Relaxed surfaces of HfZrO (P21/c)

Miller indices refer to the conventional cell with roughly a = 5.6 Å, b = 5.2 Å, c = 6.5 Å, beta = 90.4°. A slab's termination, or an adsorbate's site, needn't be the most stable one. Unless it was free, the lattice is the bulk crystal's, which may come from another functional.

A (100) slab (8 Hf, 8 O and 8 Zr atoms), relaxed in r2SCAN with the first 8 atoms held:
24
Lattice="5.1541 0 0 0 6.5204 0 0 0 25.152" pbc="T T F"
Zr 3.843 0.839 11.172
Zr 3.888 4.099 11.172
Zr 1.266 2.453 12.094
Zr 1.311 5.713 12.094
O 5.147 0.807 13.058
O 2.585 4.067 13.058
Hf 3.916 2.474 13.961
Hf 3.815 5.734 13.961
O 4.918 0.8 7.725
O 2.813 4.06 7.725
Hf 3.888 2.426 8.423
Hf 3.843 5.686 8.423
Hf 1.298 0.83 9.231
Hf 1.279 4.09 9.231
O 2.571 2.497 10.188
O 0.006 5.757 10.188
Hf 1.347 0.847 14.858
Hf 1.23 4.107 14.858
O 2.542 2.524 15.787
O 0.035 5.784 15.787
Zr 3.884 0.913 16.693
Zr 3.847 4.173 16.693
Zr 1.224 2.53 17.576
Zr 1.353 5.79 17.576

A (011) slab (12 Hf, 12 O and 12 Zr atoms), relaxed in r2SCAN:
36
Lattice="5.5581 0 0 -0.0366 8.3114 0 0 0 26.1705" pbc="T T F"
O 1.534 3.642 7.583
Zr 2.141 5.906 7.607
O 1.102 7.835 7.554
Hf 0.582 1.739 7.682
Zr 3.253 2.988 8.652
Hf 5.062 7.144 8.679
Zr 2.326 0.179 9.47
Hf 0.441 4.342 9.461
Hf 5.123 1.473 10.52
Zr 3.19 5.614 10.513
O 4.213 3.545 10.609
O 4.143 7.71 10.604
O 1.359 0.59 11.541
O 1.32 4.761 11.519
Zr 2.306 2.693 11.572
Hf 0.414 6.839 11.612
Hf 5.077 3.957 12.627
Zr 3.196 8.132 12.624
Hf 0.444 1.158 13.544
Zr 2.288 5.295 13.546
Zr 3.215 2.423 14.599
O 4.163 4.525 14.63
Hf 5.071 6.588 14.558
O 4.201 0.354 14.651
O 1.309 1.57 15.562
O 1.342 5.717 15.566
Hf 0.399 3.642 15.65
Zr 2.295 7.812 15.658
Hf 5.08 0.773 16.709
Zr 3.195 4.936 16.701
Zr 2.268 2.127 17.519
Hf 0.423 6.283 17.492
Hf 4.94 3.376 18.488
O 3.987 1.473 18.588
O 4.383 5.592 18.617
Zr 3.344 7.521 18.564

A (001) slab (8 Hf, 8 O and 8 Zr atoms), relaxed in r2SCAN:
24
Lattice="5.1541 0 0 0 5.5581 0 0 0 26.4741" pbc="T T F"
O 0.008 1.362 7.639
Zr 1.18 3.144 7.654
Hf 3.996 5.211 7.698
Zr 3.85 2.342 9.134
O 2.587 4.21 9.127
Hf 1.302 0.458 9.152
O 2.574 1.372 10.784
Zr 1.263 3.246 10.8
Hf 3.908 5.122 10.813
Hf 1.335 0.457 12.419
Zr 3.849 2.321 12.409
O 5.148 4.211 12.455
O 0.006 1.347 14.019
Zr 1.305 3.237 14.066
Hf 3.819 5.101 14.055
Hf 1.246 0.436 15.661
Zr 3.891 2.312 15.674
O 2.58 4.186 15.69
O 2.567 1.348 17.347
Zr 1.304 3.216 17.34
Hf 3.852 5.1 17.322
Hf 1.158 0.347 18.776
Zr 3.975 2.415 18.82
O 5.146 4.196 18.835

A (010) slab (12 Hf, 12 O and 12 Zr atoms), relaxed in r2SCAN:
36
Lattice="5.5581 0 0 -0.0366 6.5203 0 0 0 30.4473" pbc="T T F"
O 4.257 2.467 7.802
Hf 5.09 0.862 8.719
Zr 2.388 2.395 8.796
Hf 5.052 4.061 8.804
Zr 2.314 5.785 8.821
O 1.297 0.789 10.13
O 4.186 5.754 10.115
Hf 0.439 2.437 11.309
Zr 3.223 4.092 11.318
Zr 3.239 0.834 11.357
Hf 0.426 5.694 11.4
O 4.186 2.487 12.643
O 1.339 4.041 12.634
Hf 5.098 0.813 13.884
Zr 2.287 5.699 13.917
Zr 2.306 2.437 13.964
Hf 5.09 4.073 13.989
O 1.344 0.782 15.231
O 4.177 5.739 15.216
Zr 3.234 0.821 16.531
Hf 0.432 2.447 16.458
Zr 3.215 4.083 16.483
Hf 0.424 5.708 16.563
O 4.183 2.48 17.813
O 1.335 4.034 17.804
Hf 5.096 0.826 19.047
Zr 2.299 2.428 19.129
Hf 5.082 4.083 19.138
Zr 2.282 5.686 19.09
O 1.336 0.766 20.332
O 4.224 5.731 20.317
Zr 3.208 0.735 21.626
Hf 0.469 2.46 21.643
Zr 3.134 4.126 21.652
Hf 0.431 5.658 21.728
O 1.264 4.054 22.645

A (111) slab (16 Hf, 16 O and 16 Zr atoms), relaxed in r2SCAN:
48
Lattice="7.58 0 0 3.4777 7.5489 0 0 0 27.8217" pbc="T T F"
Zr 6.08 0.874 7.696
Hf 3.012 0.483 8.292
O 4.395 2.108 8.529
O 6.217 5.847 8.513
Hf 4.039 6.076 8.575
Zr 8.495 5.823 8.96
Zr 6.047 3.648 9.179
O 8.298 3.617 9.456
O 10.06 7.308 9.533
Hf 2.956 3.394 9.617
Hf 8.163 1.418 9.859
Zr 5.044 1.044 10.554
Zr 6.054 6.547 10.814
Hf 2.905 6.197 11.392
Hf 8.067 4.142 11.634
O 0.974 0.245 11.836
O 2.74 3.984 11.803
Zr 5.009 3.876 12.121
Zr 2.543 1.791 12.41
O 4.812 1.678 12.725
O 6.574 5.425 12.746
Hf 7.07 1.51 12.921
Hf 8.127 7.01 13.196
Zr 4.973 6.683 13.796
Zr 2.554 4.606 14.025
Hf 6.979 4.279 14.625
Hf 4.558 2.229 14.901
O 6.817 2.062 15.097
O 8.533 5.864 15.076
Zr 1.506 1.949 15.412
Zr 10.097 7.413 15.701
O 3.074 3.495 15.985
O 4.786 7.305 16.018
Hf 7.04 7.147 16.187
Hf 4.621 5.092 16.43
Zr 9.053 4.742 17.007
Zr 6.585 2.696 17.268
Hf 3.466 2.322 17.963
Hf 1.093 0.346 18.205
O 5.046 3.981 18.289
O 3.331 0.123 18.366
Zr 5.582 0.092 18.643
Zr 6.611 5.466 18.862
Hf 3.488 5.213 19.247
O 7.234 1.632 19.292
O 8.889 5.442 19.309
Hf 8.617 3.257 19.53
Zr 5.549 2.866 20.126

A (10-2) slab (16 Hf, 16 O and 16 Zr atoms), relaxed in r2SCAN:
48
Lattice="5.1541 0 0 0 12.8558 0 0 0 26.2949" pbc="T T F"
O 2.388 3.24 7.723
O 0.217 6.501 7.753
Zr 1.281 4.857 8.456
Zr 1.265 11.341 8.464
Hf 1.328 1.709 8.552
Hf 1.221 8.046 8.557
Hf 3.812 3.26 9.289
Zr 3.837 6.522 9.306
Zr 3.857 0.063 9.455
Hf 3.957 9.713 9.533
O 0 1.726 10.327
O 5.136 4.849 10.308
O 2.557 8.164 10.308
O 2.549 11.263 10.282
Zr 1.275 0.048 11.252
Hf 1.326 3.3 11.295
Zr 1.263 6.5 11.292
Hf 1.279 9.728 11.321
Zr 3.83 1.702 12.191
Hf 3.902 4.898 12.176
Zr 3.892 8.118 12.22
Hf 3.819 11.316 12.222
O 5.134 0.054 13.139
O 2.587 6.466 13.13
O 2.567 3.36 13.165
O 0.021 9.773 13.156
Zr 1.262 1.709 14.075
Hf 1.252 4.929 14.119
Zr 1.324 8.125 14.104
Hf 1.335 11.367 14.073
Hf 3.875 0.098 14.974
Zr 3.891 3.327 15.003
Hf 3.828 6.527 15
Zr 3.879 9.779 15.043
O 2.597 1.663 15.987
O 0.018 4.978 15.987
O 0 8.1 15.968
O 2.605 11.42 16.013
Hf 1.197 0.113 16.762
Zr 1.297 9.764 16.84
Zr 1.317 3.305 16.989
Hf 1.342 6.566 17.006
Hf 3.933 1.78 17.738
Hf 3.826 8.117 17.743
Zr 3.874 4.97 17.839
Zr 3.889 11.341 17.83
O 4.937 3.325 18.542
O 2.766 6.587 18.571

A (30-2) slab (28 Hf, 28 O and 28 Zr atoms), relaxed in r2SCAN:
84
Lattice="5.1541 0 0 0 22.4448 0 0 0 24.7185" pbc="T T F"
O 5.124 1.336 7.618
Zr 1.197 3.116 7.585
Zr 3.988 5.223 7.639
O 5.115 7.045 7.61
Hf 1.076 8.775 7.63
O 2.607 12.558 7.618
Zr 1.38 14.338 7.585
Zr 3.743 16.445 7.639
O 2.616 18.268 7.61
Hf 1.501 19.997 7.63
Hf 3.864 10.907 7.678
Hf 3.868 22.129 7.678
O 2.507 9.877 9.002
O 0.07 21.099 9.002
Hf 1.354 0.513 9.137
Hf 3.9 2.374 9.122
O 2.566 4.167 9.053
Zr 1.282 6.04 9.091
Zr 3.761 7.976 9.093
Hf 1.223 11.735 9.137
Hf 3.831 13.596 9.122
O 0.011 15.389 9.053
Zr 1.295 17.262 9.091
Zr 3.97 19.198 9.093
O 2.571 1.481 10.735
Hf 1.231 3.317 10.733
Zr 1.213 8.912 10.732
O 0.006 12.703 10.735
Hf 1.346 14.54 10.733
Zr 1.364 20.134 10.732
Hf 3.789 5.186 10.759
O 5.091 7 10.769
Zr 3.844 10.806 10.769
Hf 3.942 16.408 10.759
O 2.64 18.223 10.769
Zr 3.887 22.028 10.769
O 5.128 4.328 12.333
O 2.603 15.551 12.333
Zr 1.291 0.511 12.366
Zr 3.863 2.428 12.353
Hf 1.301 6.15 12.353
Hf 3.878 8.011 12.365
O 2.551 9.833 12.385
Zr 1.286 11.734 12.366
Zr 3.868 13.65 12.353
Hf 1.276 17.373 12.353
Hf 3.853 19.234 12.365
O 0.026 21.056 12.385
Zr 1.267 3.356 13.949
O 2.514 7.161 13.95
Zr 1.31 14.578 13.949
O 0.063 18.384 13.95
O 2.584 1.458 13.984
Zr 3.79 5.25 13.986
Hf 1.212 8.976 13.959
Hf 3.808 10.844 13.985
O 5.148 12.681 13.984
Zr 3.941 16.472 13.986
Hf 1.365 20.198 13.959
Hf 3.923 22.067 13.985
Hf 1.254 0.565 15.596
Hf 3.8 2.426 15.581
Zr 1.184 6.186 15.625
Zr 3.859 8.122 15.628
Hf 1.323 11.788 15.596
Hf 3.931 13.649 15.581
Zr 1.393 17.408 15.625
Zr 3.872 19.344 15.628
O 5.084 4.285 15.717
O 5.143 9.995 15.665
O 2.647 15.507 15.717
O 2.588 21.217 15.665
Hf 1.286 3.255 17.04
Hf 1.291 14.477 17.04
O 0.03 1.603 17.101
Hf 3.653 5.387 17.088
O 2.538 7.116 17.108
Zr 1.411 8.939 17.08
Zr 3.774 11.046 17.133
O 2.547 12.826 17.101
Hf 4.078 16.609 17.088
O 0.039 18.339 17.108
Zr 1.166 20.161 17.08
Zr 3.957 22.268 17.133

A (102) slab (16 Hf, 16 O and 16 Zr atoms), relaxed in r2SCAN:
48
Lattice="5.1541 0 0 0 12.919 0 0 0 26.1304" pbc="T T F"
O 2.406 0.89 7.653
O 0.171 7.35 7.653
Hf 1.322 2.37 8.477
Zr 1.219 5.743 8.458
Hf 1.255 8.829 8.477
Zr 1.358 12.203 8.458
Hf 3.907 0.789 9.212
Hf 3.824 7.249 9.212
Zr 3.963 4.078 9.443
Zr 3.769 10.537 9.443
O 2.574 2.443 10.195
O 0.003 8.903 10.195
O 2.575 5.684 10.266
O 0.002 12.144 10.266
Hf 1.35 0.788 11.208
Hf 1.227 7.247 11.208
Zr 1.317 4.037 11.263
Zr 1.26 10.496 11.263
Zr 3.866 2.425 12.098
Hf 3.921 5.653 12.133
Zr 3.866 8.884 12.098
Hf 3.81 12.113 12.133
O 5.151 0.768 13.014
O 2.58 7.227 13.014
O 0.003 4.03 13.117
O 2.574 10.49 13.117
Zr 1.288 2.374 14.032
Hf 1.344 5.604 13.997
Zr 1.289 8.833 14.032
Hf 1.233 12.064 13.997
Zr 3.837 0.761 14.868
Hf 3.804 4.01 14.923
Zr 3.894 7.221 14.868
Hf 3.927 10.47 14.923
O 2.58 2.355 15.935
O 5.152 5.573 15.864
O 5.151 8.815 15.935
O 2.579 12.033 15.864
Zr 1.191 0.72 16.687
Zr 1.386 7.18 16.687
Hf 1.247 4.009 16.918
Hf 1.33 10.469 16.918
Hf 3.833 2.428 17.653
Zr 3.796 5.514 17.672
Hf 3.899 8.888 17.653
Zr 3.935 11.974 17.672
O 2.748 3.908 18.478
O 4.983 10.367 18.478

A (10-1) slab (12 Hf, 12 O and 12 Zr atoms), relaxed in r2SCAN with the first 14 atoms held:
36
Lattice="5.1541 0 0 0 8.5441 0 0 0 27.3863" pbc="T T F"
O 5.147 6.422 11.403
Zr 1.266 8.299 11.742
Zr 3.888 1.605 12.112
O 0.007 3.482 12.45
Hf 1.339 5.28 12.801
Hf 3.916 7.101 13.173
O 2.585 0.354 13.524
Zr 1.311 2.231 13.862
Zr 3.843 4.081 14.233
O 2.57 5.959 14.571
Hf 1.238 7.756 14.922
Hf 3.815 1.033 15.294
O 5.147 2.83 15.645
Zr 1.266 4.707 15.983
Zr 1.24 3.232 7.564
Zr 3.999 5.281 7.984
O 0.014 7.064 8.313
Hf 1.167 0.312 8.633
Hf 3.919 2.22 9.016
O 2.573 3.976 9.192
Zr 1.308 5.793 9.555
Zr 3.836 7.684 9.959
O 2.537 0.976 10.292
Hf 1.287 2.805 10.719
Hf 3.832 4.637 11.054
Zr 3.879 6.567 16.355
O 5.147 8.458 16.733
Hf 1.339 1.656 17.028
Hf 3.921 3.471 17.392
O 2.586 5.271 17.821
Zr 1.303 7.186 18.208
Zr 3.831 0.563 18.508
O 2.538 2.347 18.705
Hf 1.306 4.007 18.986
Hf 3.95 6.054 19.388
O 4.919 7.754 19.676

A (110) slab (12 Hf, 12 O and 12 Zr atoms), relaxed in r2SCAN:
36
Lattice="6.5204 0 0 0.0312 7.58 0 0 0 25.108" pbc="T T F"
Zr 2.478 1.397 7.612
Zr 5.821 1.559 7.677
O 0.91 3.253 7.654
O 2.538 6.862 8
Hf 2.416 4.692 8.163
Hf 5.804 4.568 8.312
Hf 0.856 6.976 9.332
Hf 4.145 7.066 9.427
O 4.082 4.828 9.636
O 5.749 0.969 9.807
Zr 0.87 2.542 10.022
Zr 4.113 2.555 10.013
Zr 2.461 5.008 11.294
Zr 5.721 5.005 11.312
O 2.491 2.754 11.63
O 0.814 6.617 11.555
Hf 2.442 0.512 11.886
Hf 5.707 0.592 11.98
Hf 0.813 2.913 13.128
Hf 4.078 2.992 13.222
O 4.03 0.75 13.478
O 5.737 4.467 13.553
Zr 0.831 6.08 13.796
Zr 4.091 6.077 13.814
Zr 2.408 0.95 15.095
Zr 5.65 0.963 15.086
O 0.772 2.535 15.301
O 2.47 6.256 15.472
Hf 2.406 4.018 15.681
Hf 5.696 4.108 15.776
Hf 0.747 6.517 16.796
Hf 4.136 6.392 16.945
O 4.014 4.223 17.108
Zr 0.699 1.945 17.431
O 5.611 0.252 17.454
Zr 4.042 2.108 17.496

A (302) slab (28 Hf, 28 O and 28 Zr atoms), relaxed in r2SCAN:
84
Lattice="5.1541 0 0 0 22.5535 0 0 0 24.7342" pbc="T T F"
O 0.01 2.841 7.605
O 2.567 14.118 7.605
Hf 1.149 1.091 7.684
Zr 3.911 4.59 7.65
Zr 1.479 6.742 7.651
O 2.652 8.531 7.73
Hf 3.769 10.286 7.703
Hf 1.428 12.368 7.684
Zr 3.82 15.867 7.65
Zr 1.098 18.019 7.651
O 5.079 19.808 7.73
Hf 3.962 21.563 7.703
O 2.543 0.036 9.067
Zr 3.846 1.905 9.127
O 0.062 5.684 9.09
Hf 3.984 7.526 9.126
O 0.034 11.313 9.067
Zr 3.885 13.181 9.127
O 2.515 16.961 9.09
Hf 3.748 18.803 9.126
Zr 1.33 3.769 9.153
Hf 1.265 9.445 9.155
Zr 1.247 15.046 9.153
Hf 1.312 20.721 9.155
Hf 1.405 6.591 10.743
O 2.625 8.49 10.727
Hf 1.172 17.868 10.743
O 5.106 19.767 10.727
Zr 1.265 0.958 10.794
O 2.588 2.844 10.813
Hf 3.868 4.721 10.762
Zr 3.9 10.379 10.768
Zr 1.312 12.235 10.794
O 5.144 14.121 10.813
Hf 3.863 15.998 10.762
Zr 3.831 21.656 10.768
O 0.04 5.656 12.312
Zr 3.917 7.551 12.334
O 2.537 16.933 12.312
Zr 3.814 18.828 12.334
O 5.114 0.017 12.422
Hf 3.894 1.897 12.371
Hf 1.26 3.776 12.363
Zr 1.34 9.399 12.4
O 2.617 11.294 12.422
Hf 3.837 13.174 12.371
Hf 1.317 15.053 12.363
Zr 1.237 20.676 12.4
O 2.566 2.829 13.921
Zr 3.889 4.715 13.94
O 0.011 14.106 13.921
Zr 3.842 15.992 13.94
Hf 1.286 0.953 13.973
Zr 1.323 6.571 13.966
O 0.048 8.46 14.007
Hf 3.982 10.359 13.992
Hf 1.291 12.229 13.973
Zr 1.254 17.848 13.966
O 2.529 19.737 14.007
Hf 3.75 21.636 13.992
Zr 3.824 1.905 15.582
Zr 1.308 3.769 15.607
Hf 3.842 7.506 15.579
Hf 1.406 9.424 15.608
O 2.639 11.266 15.644
Zr 3.907 13.181 15.582
Zr 1.269 15.046 15.607
Hf 3.889 18.782 15.579
Hf 1.171 20.701 15.608
O 5.092 22.543 15.644
O 2.611 5.637 15.667
O 5.12 16.914 15.667
Hf 1.192 6.664 17.032
O 0.075 8.419 17.004
Hf 1.385 17.941 17.032
O 2.502 19.695 17.004
Zr 1.243 1.083 17.084
O 5.144 2.832 17.13
Hf 4.006 4.582 17.05
Zr 4.056 10.208 17.083
Zr 1.334 12.36 17.084
O 2.587 14.109 17.13
Hf 3.726 15.859 17.05
Zr 3.675 21.485 17.083

A (101) slab (12 Hf, 12 O and 12 Zr atoms), relaxed in r2SCAN with the first 14 atoms held:
36
Lattice="5.1541 0 0 0 8.5916 0 0 0 27.2643" pbc="T T F"
O 0.007 5.257 11.328
Hf 1.238 3.402 11.718
Hf 3.916 1.571 12.087
O 5.147 8.307 12.478
Zr 1.311 6.453 12.787
Zr 3.888 4.625 13.128
O 2.57 2.77 13.437
Hf 1.339 0.915 13.827
Hf 3.815 7.676 14.196
O 2.585 5.821 14.587
Zr 1.266 3.966 14.896
Zr 3.843 2.139 15.237
O 0.007 0.284 15.546
Hf 1.238 7.021 15.936
Hf 1.225 8.441 7.619
Hf 3.992 6.446 8.013
O 5.124 4.728 8.364
Zr 1.174 2.845 8.594
Zr 3.888 0.959 8.98
O 2.557 7.711 9.166
Hf 1.338 5.89 9.573
Hf 3.813 4.031 9.95
O 2.554 2.229 10.331
Zr 1.312 0.356 10.717
Zr 3.871 7.115 11.013
Hf 3.902 5.196 16.3
O 5.123 3.314 16.716
Zr 1.301 1.492 16.988
Zr 3.898 8.27 17.351
O 2.555 6.403 17.698
Hf 1.276 4.564 18.127
Hf 3.79 2.654 18.382
O 2.563 0.92 18.681
Zr 1.351 7.753 18.968
Zr 3.908 5.655 19.329
O 4.92 3.9 19.558

A (012) slab (16 Hf, 16 O and 16 Zr atoms), relaxed in r2SCAN with the first 18 atoms held:
48
Lattice="5.5581 0 0 -0.0366 12.1973 0 0 0 25.3839" pbc="T T F"
O 1.331 4.346 10.934
O 4.172 7.429 10.988
Hf 0.438 0.261 11.627
Hf 5.065 9.409 11.627
Hf 5.084 3.225 11.681
Hf 0.419 6.274 11.681
O 1.313 8.254 12.32
O 4.154 11.337 12.373
Zr 3.217 1.114 13.028
Zr 2.286 4.152 13.01
Zr 2.268 10.213 13.034
Zr 3.199 7.175 13.052
O 4.172 3.073 13.743
O 1.295 12.187 13.689
Hf 0.419 1.918 14.436
Hf 5.065 5.053 14.382
Hf 0.401 8.102 14.382
Hf 5.047 11.066 14.436
Zr 3.11 3.631 7.606
Zr 2.416 0.685 7.672
Zr 2.36 6.714 7.704
Zr 3.129 9.844 7.717
O 1.359 8.65 8.161
O 4.187 11.738 8.19
Hf 5.013 1.517 8.918
Hf 0.447 4.687 8.913
Hf 5.054 7.686 8.906
Hf 0.407 10.627 8.887
O 1.313 0.406 9.553
O 4.199 3.455 9.554
Zr 2.286 2.364 10.284
Zr 3.255 5.449 10.287
Zr 2.288 8.487 10.274
Zr 3.167 11.538 10.325
O 1.367 3.927 15.076
O 4.136 6.974 15.108
Zr 2.199 5.928 15.767
Zr 3.253 2.86 15.929
Zr 3.202 8.927 15.861
Zr 2.173 11.912 15.856
O 1.229 7.868 16.524
O 4.108 10.894 16.544
Hf 0.375 3.687 17.005
Hf 5.072 6.685 17.005
Hf 0.355 9.793 17.03
Hf 5.046 0.608 17.056
O 4.588 2.445 17.778
O 0.914 11.607 17.788

A (12-2) slab (24 Hf, 24 O and 24 Zr atoms), relaxed in r2SCAN:
72
Lattice="8.3115 0 0 3.2452 11.8154 0 0 0 26.436" pbc="T T F"
O 7.521 1.37 7.706
O 3.81 1.61 7.7
Hf 5.603 0.688 7.964
Zr 4.208 3.592 7.977
Hf 3.068 6.58 8.015
Zr 10.096 9.452 7.963
Zr 7.233 3.033 9.048
Hf 0.097 0.137 9.096
Zr 4.708 8.901 9.147
Hf 5.914 6.023 9.206
O 6.822 8.015 9.318
O 7.991 5.177 9.377
O 3.918 5.225 9.497
O 2.688 8.091 9.509
Hf 3.042 1.297 9.667
Zr 1.756 4.337 9.761
Hf 8.87 7.2 9.766
Zr 7.631 10.105 9.778
Hf 5.854 0.758 10.962
Zr 4.648 3.698 10.997
Zr 10.448 9.617 10.998
Hf 3.394 6.687 11.074
O 2.551 2.815 11.306
O 6.743 2.802 11.288
O 11.214 11.74 11.3
O 7.044 11.75 11.315
Hf 8.824 1.988 11.619
Hf 6.216 7.869 11.61
Zr 4.994 10.86 11.594
Zr 7.506 4.933 11.662
Hf 9.083 7.347 12.849
Hf 3.366 1.467 12.924
Zr 2.072 4.383 12.89
Zr 7.887 10.314 12.889
O 2.861 6.522 13.229
O 7.034 6.515 13.241
O 5.8 9.412 13.195
O 9.973 9.405 13.207
Hf 6.222 2.644 13.512
Zr 4.946 5.612 13.547
Zr 10.762 11.544 13.546
Hf 3.75 8.58 13.587
Hf 0.764 2.124 14.817
Zr 7.84 5.067 14.842
Hf 6.617 8.057 14.826
Zr 5.328 10.994 14.774
O 2.846 1.309 15.148
O 7.038 1.297 15.13
O 1.62 4.187 15.136
O 5.79 4.177 15.121
Zr 4.941 0.414 15.439
Zr 2.385 6.31 15.438
Hf 9.439 9.24 15.362
Hf 3.735 3.354 15.474
Zr 5.202 5.821 16.658
Hf 3.964 8.726 16.67
Zr 11.078 11.589 16.675
Hf 6.546 2.815 16.769
O 10.146 7.836 16.927
O 8.915 10.702 16.939
O 6.011 7.911 17.118
O 4.842 10.75 17.059
Hf 6.919 9.903 17.23
Hf 1.18 3.974 17.34
Zr 8.125 7.026 17.289
Zr 2.356 1.078 17.388
Hf 9.766 9.347 18.421
Zr 5.381 0.52 18.459
Hf 3.985 3.424 18.472
Zr 2.738 6.475 18.473
O 5.779 2.501 18.736
O 2.068 2.741 18.73

A (11-1) slab (16 Hf, 16 O and 16 Zr atoms), relaxed in r2SCAN with the first 20 atoms held:
48
Lattice="7.58 0 0 -3.5314 7.524 0 0 0 27.522" pbc="T T F"
O 3.091 0.746 11.314
O 1.315 4.514 11.323
Hf 3.554 4.606 11.547
Hf 1.065 6.689 11.898
O 5.06 3.025 12.132
O 3.304 6.782 12.122
Zr -2.006 6.981 12.384
Zr 6.67 1.479 12.67
Hf 3.5 1.824 13.249
Hf 1.147 3.833 13.472
Zr 5.557 4.179 14.05
Zr 3.121 6.2 14.336
O -0.414 2.632 14.589
O -2.189 6.4 14.598
Hf 0.05 6.492 14.822
Hf 1.092 1.051 15.173
O 3.331 1.144 15.397
O 1.555 4.911 15.407
Zr 5.6 1.343 15.659
Zr 3.165 3.364 15.945
Zr 5.14 0.445 7.669
Zr 2.562 2.43 8.002
O 4.785 2.726 8.004
O 2.937 6.395 8.106
Hf -0.595 2.743 8.492
Hf 4.429 4.843 8.669
O 0.942 1.223 8.837
O -0.907 4.897 8.77
Zr 1.413 5.069 9.087
Zr -0.942 7.129 9.343
Hf 3.534 7.444 9.982
Hf 4.639 1.933 10.238
Zr 1.496 2.304 10.806
Zr -0.967 4.316 11.055
Hf 0.012 3.71 16.507
Hf -2.362 5.728 16.713
Zr 2.062 6.068 17.275
Zr 3.141 0.595 17.678
O 5.468 0.768 17.932
O 3.693 4.504 17.864
Hf 0.11 0.862 18.116
Hf 5.23 2.977 18.386
O -0.132 3.025 18.738
O -1.957 6.793 18.706
Zr 2.075 3.267 18.851
Zr -0.368 5.284 19.105
Hf 4.084 5.646 19.62
Hf 1.723 7.38 19.879
